Relaxed structures: P63/mmc Ti(10-10) on C2/m Hf2Te(001)

4 cells of Ti(10-10) on 2 of Hf2Te(001), with [2-423] along [010]; the film is strained by +4.4% and −0.3% in the plane and −1.8% along its normal. The learned potential PET-MAD placed the film on the substrate, for up to three pairs of terminations. DFT then relaxed up to 6 Å on each side of the interface, with the rest of the substrate held and the rest of the film rigid, and the same atoms of each slab alone.

The interface (Hf32Te16Ti40), relaxed in r2SCAN+rVV10:
88
Lattice="-7.4694 0 0 -1.8674 -7.5784 0 0 0 43.2" pbc="T T F"
Te -5.602 -5.516 6.647
Te -1.867 -5.516 6.647
Hf -7.471 -3.398 7.043
Hf -3.737 -3.398 7.043
Te -5.601 -1.238 7.329
Te -1.866 -1.238 7.329
Hf -7.469 -6.247 8.861
Hf -3.735 -6.247 8.861
Hf -5.603 -3.774 9.306
Hf -1.868 -3.774 9.306
Hf -7.469 -1.317 9.66
Hf -3.734 -1.317 9.66
Hf -5.602 -6.351 11.218
Hf -1.867 -6.351 11.218
Hf -7.469 -3.9 11.619
Hf -3.735 -3.9 11.619
Hf -5.602 -1.458 12.026
Hf -1.867 -1.458 12.026
Te -7.469 -6.419 13.48
Te -3.735 -6.419 13.48
Hf -5.602 -4.313 14.192
Hf -1.867 -4.313 14.192
Te -7.469 -2.097 14.167
Te -3.735 -2.097 14.167
Hf -7.469 -3.414 16.738
Hf -3.735 -3.414 16.738
Te -5.602 -5.63 16.763
Te -1.867 -5.63 16.763
Te -5.602 -1.308 17.451
Te -1.867 -1.308 17.451
Hf -7.469 -6.27 18.905
Hf -3.735 -6.27 18.905
Hf -5.602 -3.828 19.311
Hf -1.867 -3.828 19.311
Hf -7.469 -1.376 19.712
Hf -3.735 -1.376 19.712
Hf -5.585 -6.314 21.291
Hf -1.873 -6.317 21.292
Hf -7.523 -3.877 21.668
Hf -3.685 -3.861 21.669
Hf -5.608 -1.363 21.982
Hf -1.88 -1.385 22.051
Te -7.444 -6.38 23.586
Te -3.721 -6.407 23.625
Hf -5.579 -4.249 24.036
Te -7.464 -2.039 24.145
Te -3.807 -1.985 24.154
Hf -1.882 -4.282 24.385
Ti -9.029 -7.232 25.948
Ti -6.815 -5.534 26.217
Ti -2.008 -1.588 26.197
Ti -4.265 -3.497 26.461
Ti -4.059 -6.247 26.559
Ti -7.006 -2.783 26.799
Ti -4.554 -0.682 26.912
Ti -1.792 -4.586 27.095
Ti -0.797 -0.572 28.457
Ti -5.581 -4.602 28.591
Ti -3.111 -2.501 28.646
Ti -7.876 -6.427 28.659
Ti -5.741 -1.712 29.247
Ti -5.269 -7.338 29.285
Ti -2.986 -5.402 29.37
Ti -8.051 -3.484 29.359
Ti -9.01 -7.333 31.044
Ti -6.676 -5.439 31.044
Ti -4.341 -3.544 31.044
Ti -2.007 -1.65 31.044
Ti -4.107 -6.387 31.82
Ti -1.773 -4.492 31.82
Ti -6.908 -2.597 31.82
Ti -4.574 -0.703 31.82
Ti -7.849 -6.383 33.541
Ti -5.515 -4.488 33.541
Ti -3.181 -2.594 33.541
Ti -0.847 -0.699 33.541
Ti -5.28 -7.33 34.285
Ti -2.946 -5.436 34.285
Ti -8.081 -3.541 34.285
Ti -5.747 -1.646 34.285
Ti -9.023 -7.337 35.892
Ti -6.689 -5.442 35.892
Ti -4.354 -3.547 35.892
Ti -2.02 -1.653 35.892
Ti -4.123 -6.385 36.629
Ti -1.789 -4.491 36.629
Ti -6.924 -2.596 36.629
Ti -4.59 -0.701 36.629

The strained slab of P63/mmc Ti(10-10) alone (Ti40), relaxed in r2SCAN+rVV10:
40
Lattice="-7.4694 0 0 -1.8674 -7.5784 0 0 0 24" pbc="T T F"
Ti -8.957 -7.222 6.722
Ti -6.719 -5.554 6.719
Ti -4.288 -3.433 6.722
Ti -2.05 -1.765 6.72
Ti -4.092 -6.405 7.492
Ti -1.768 -4.5 7.461
Ti -6.893 -2.615 7.492
Ti -4.569 -0.71 7.461
Ti -7.833 -6.392 9.132
Ti -5.495 -4.504 9.083
Ti -3.165 -2.603 9.132
Ti -0.827 -0.715 9.083
Ti -5.261 -7.339 9.894
Ti -2.929 -5.46 9.893
Ti -8.063 -3.55 9.894
Ti -5.731 -1.671 9.893
Ti -8.997 -7.345 11.61
Ti -6.663 -5.45 11.61
Ti -4.329 -3.555 11.61
Ti -1.995 -1.661 11.61
Ti -4.095 -6.398 12.386
Ti -1.76 -4.503 12.386
Ti -6.896 -2.609 12.386
Ti -4.562 -0.714 12.386
Ti -7.836 -6.394 14.108
Ti -5.502 -4.5 14.108
Ti -3.168 -2.605 14.108
Ti -0.834 -0.71 14.108
Ti -5.268 -7.341 14.852
Ti -2.933 -5.447 14.852
Ti -8.069 -3.552 14.852
Ti -5.734 -1.658 14.852
Ti -9.01 -7.348 16.458
Ti -6.676 -5.453 16.458
Ti -4.342 -3.559 16.458
Ti -2.007 -1.664 16.458
Ti -4.111 -6.397 17.196
Ti -1.776 -4.502 17.196
Ti -6.912 -2.607 17.196
Ti -4.577 -0.713 17.196
